Relaxed structures: R-3 ZnPtF6(01-12) on R-3m Sr3P2O8(0001)

2 cells of ZnPtF6(01-12) on 2 of Sr3P2O8(0001), with [01-1-1] along [1-210]; the film is strained by −0.4% and −4.9% in the plane and +1.3% along its normal. The learned potential PET-MAD placed the film on the substrate, for up to three pairs of terminations. DFT then relaxed up to 6 Å on each side of the interface, with the rest of the substrate held and the rest of the film rigid, and the same atoms of each slab alone.

The interface (60 F, 48 O, 12 P, 10 Pt, 18 Sr and 10 Zn atoms), relaxed in r2SCAN+rVV10:
158
Lattice="5.3633 0 0 0 9.2895 0 0 0 51.2" pbc="T T F"
Sr 2.683 4.644 6.579
Sr 0.001 9.288 6.579
O 2.671 0.104 6.942
O 5.353 4.748 6.942
O 1.434 2.281 6.951
O 3.938 2.265 6.953
O 1.256 6.91 6.953
O 4.116 6.926 6.951
P 2.681 1.547 7.485
P 5.363 6.192 7.485
Sr 0.002 3.102 8.892
O 2.68 4.639 8.887
Sr 2.684 7.747 8.892
O 5.362 9.284 8.887
O 2.679 1.536 9.027
O 5.36 6.18 9.027
P 2.681 4.644 10.42
P 0 9.289 10.42
O 0.002 1.458 10.927
O 1.417 3.918 10.931
O 3.942 3.913 10.931
O 2.683 6.102 10.927
O 1.26 8.558 10.931
O 4.099 8.563 10.931
Sr 2.682 1.548 11.453
Sr 0 6.193 11.453
Sr 0 3.096 13.006
Sr 2.682 7.741 13.006
O 1.258 0.726 13.545
O 4.105 0.726 13.545
O 2.682 3.192 13.545
O 1.424 5.371 13.545
O 3.939 5.371 13.545
O 0 7.837 13.545
P 0 0 14.072
P 2.682 4.645 14.072
O 0 3.096 15.44
O 2.682 7.741 15.44
Sr 2.682 1.548 15.52
Sr 0 6.193 15.52
O 0 0 15.601
O 2.682 4.645 15.601
P 0 3.096 16.969
P 2.682 7.741 16.969
O 1.258 2.37 17.495
O 4.105 2.37 17.495
O 0 4.549 17.495
O 1.424 7.015 17.495
O 3.939 7.015 17.495
O 2.682 9.194 17.495
Sr 0 0 18.034
Sr 2.682 4.645 18.034
Sr 2.682 1.548 19.587
Sr 0 6.193 19.587
O 0.028 1.639 20.124
O 1.292 3.822 20.127
O 4.13 3.825 20.093
O 2.646 6.284 20.123
O 1.382 8.467 20.125
O 3.908 8.469 20.091
P 0.022 3.099 20.631
P 2.652 7.744 20.628
O 2.845 1.541 22.01
O 5.187 6.181 22.011
Sr 2.788 4.634 22.145
Sr 5.242 9.279 22.142
O 0.004 3.116 22.163
O 2.669 7.763 22.16
P 2.697 1.548 23.548
P 5.331 6.191 23.549
O 1.385 0.856 23.952
O 1.288 5.518 23.957
O 2.685 2.993 24.072
O 5.322 7.637 24.069
O 3.884 0.799 24.186
O 4.152 5.428 24.187
Sr 0.039 3.078 24.53
Sr 2.622 7.739 24.526
F 1.228 4.354 26.413
F 1.362 8.981 26.405
F 0.501 2.066 27.427
F 3.249 2.821 27.442
F 3.238 7.433 27.415
F 0.542 6.69 27.501
Pt 1.561 3.588 28.126
Pt 1.567 8.233 28.145
Zn 4.262 1.38 28.325
Zn 4.281 6.002 28.316
F 2.573 0.513 28.733
F 5.221 4.333 28.75
F 2.579 5.149 28.725
F 5.229 9.006 28.742
F 1.892 2.84 29.938
F 1.833 7.485 29.969
F 4.556 2.106 30.119
F 4.521 6.745 30.116
F 1.111 0.575 31.244
F 3.815 4.389 31.221
F 1.103 5.209 31.238
F 3.818 9.035 31.219
Zn 2.089 3.593 31.812
Zn 2.09 8.242 31.821
Pt 4.785 1.292 31.869
Pt 4.782 5.936 31.868
F 3.102 2.025 32.468
F 0.368 2.849 32.492
F 3.102 6.669 32.468
F 0.368 7.494 32.492
F 5.04 0.528 33.632
F 5.04 5.172 33.632
F 2.332 4.371 33.715
F 2.332 9.016 33.715
F 1.638 2.05 34.86
F 4.265 2.868 34.885
F 1.638 6.695 34.86
F 4.265 7.512 34.885
Zn 5.262 1.286 35.501
Pt 2.581 3.611 35.499
Zn 5.262 5.93 35.501
Pt 2.581 8.256 35.499
F 3.525 0.527 36.142
F 0.895 4.347 36.118
F 3.525 5.171 36.142
F 0.895 8.992 36.118
F 2.833 2.85 37.282
F 2.833 7.495 37.282
F 0.126 2.049 37.366
F 0.126 6.693 37.366
F 2.059 0.545 38.536
F 4.795 4.372 38.511
F 2.059 5.19 38.536
F 4.795 9.017 38.511
Pt 0.378 1.286 39.134
Pt 0.378 5.931 39.134
Zn 3.072 3.624 39.185
Zn 3.072 8.269 39.185
F 4.057 2.011 39.77
F 1.346 2.834 39.791
F 4.057 6.656 39.77
F 1.346 7.478 39.791
F 0.627 0.468 40.884
F 0.627 5.113 40.884
F 3.315 4.372 41.061
F 3.315 9.017 41.061
F 2.609 2.058 42.295
F 5.304 2.878 42.277
F 2.609 6.703 42.295
F 5.304 7.523 42.277
Zn 0.896 1.196 42.687
Zn 0.896 5.84 42.687
Pt 3.606 3.616 42.885
Pt 3.606 8.261 42.885
F 4.612 0.522 43.49
F 1.921 4.372 43.514
F 4.612 5.166 43.49
F 1.921 9.017 43.514
F 3.865 2.886 44.608
F 3.865 7.531 44.608

The strained slab of R-3 ZnPtF6(01-12) alone (60 F, 10 Pt and 10 Zn atoms), relaxed in r2SCAN+rVV10:
80
Lattice="5.3633 0 0 0 9.2895 0 0 0 32" pbc="T T F"
F 1.314 4.334 6.899
F 1.315 8.979 6.899
F 0.581 2.059 8.02
F 3.27 2.845 7.985
F 0.581 6.704 8.02
F 3.27 7.49 7.985
Pt 1.59 3.608 8.621
Pt 1.59 8.253 8.621
Zn 4.299 1.389 8.817
Zn 4.299 6.033 8.817
F 2.591 0.524 9.202
F 5.258 4.356 9.22
F 2.591 5.169 9.202
F 5.258 9.001 9.22
F 1.888 2.866 10.449
F 1.889 7.511 10.449
F 4.559 2.112 10.624
F 4.559 6.757 10.624
F 1.132 0.583 11.743
F 3.842 4.404 11.717
F 1.132 5.227 11.743
F 3.842 9.048 11.717
Zn 2.114 3.604 12.31
Zn 2.114 8.249 12.31
Pt 4.809 1.303 12.371
Pt 4.809 5.947 12.371
F 3.127 2.036 12.969
F 0.393 2.86 12.993
F 3.127 6.68 12.969
F 0.393 7.505 12.993
F 5.065 0.539 14.133
F 5.065 5.183 14.133
F 2.357 4.382 14.216
F 2.357 9.027 14.216
F 1.663 2.061 15.361
F 4.291 2.879 15.386
F 1.663 6.706 15.361
F 4.291 7.523 15.386
Zn 5.288 1.297 16.002
Pt 2.606 3.622 16
Zn 5.288 5.941 16.002
Pt 2.606 8.267 16
F 3.55 0.538 16.644
F 0.921 4.358 16.619
F 3.55 5.183 16.644
F 0.921 9.003 16.619
F 2.859 2.861 17.783
F 2.859 7.506 17.783
F 0.151 2.059 17.867
F 0.151 6.704 17.867
F 2.084 0.556 19.037
F 4.82 4.383 19.012
F 2.084 5.201 19.037
F 4.82 9.028 19.012
Pt 0.404 1.297 19.635
Pt 0.404 5.942 19.635
Zn 3.098 3.635 19.686
Zn 3.098 8.28 19.686
F 4.082 2.022 20.271
F 1.371 2.845 20.292
F 4.082 6.667 20.271
F 1.371 7.489 20.292
F 0.653 0.479 21.385
F 0.653 5.124 21.385
F 3.34 4.383 21.562
F 3.34 9.028 21.562
F 2.634 2.069 22.796
F 5.329 2.889 22.778
F 2.634 6.714 22.796
F 5.329 7.534 22.778
Zn 0.921 1.206 23.189
Zn 0.921 5.851 23.189
Pt 3.631 3.627 23.386
Pt 3.631 8.272 23.386
F 4.637 0.533 23.991
F 1.947 4.383 24.016
F 4.637 5.177 23.991
F 1.947 9.028 24.016
F 3.891 2.897 25.109
F 3.891 7.542 25.109
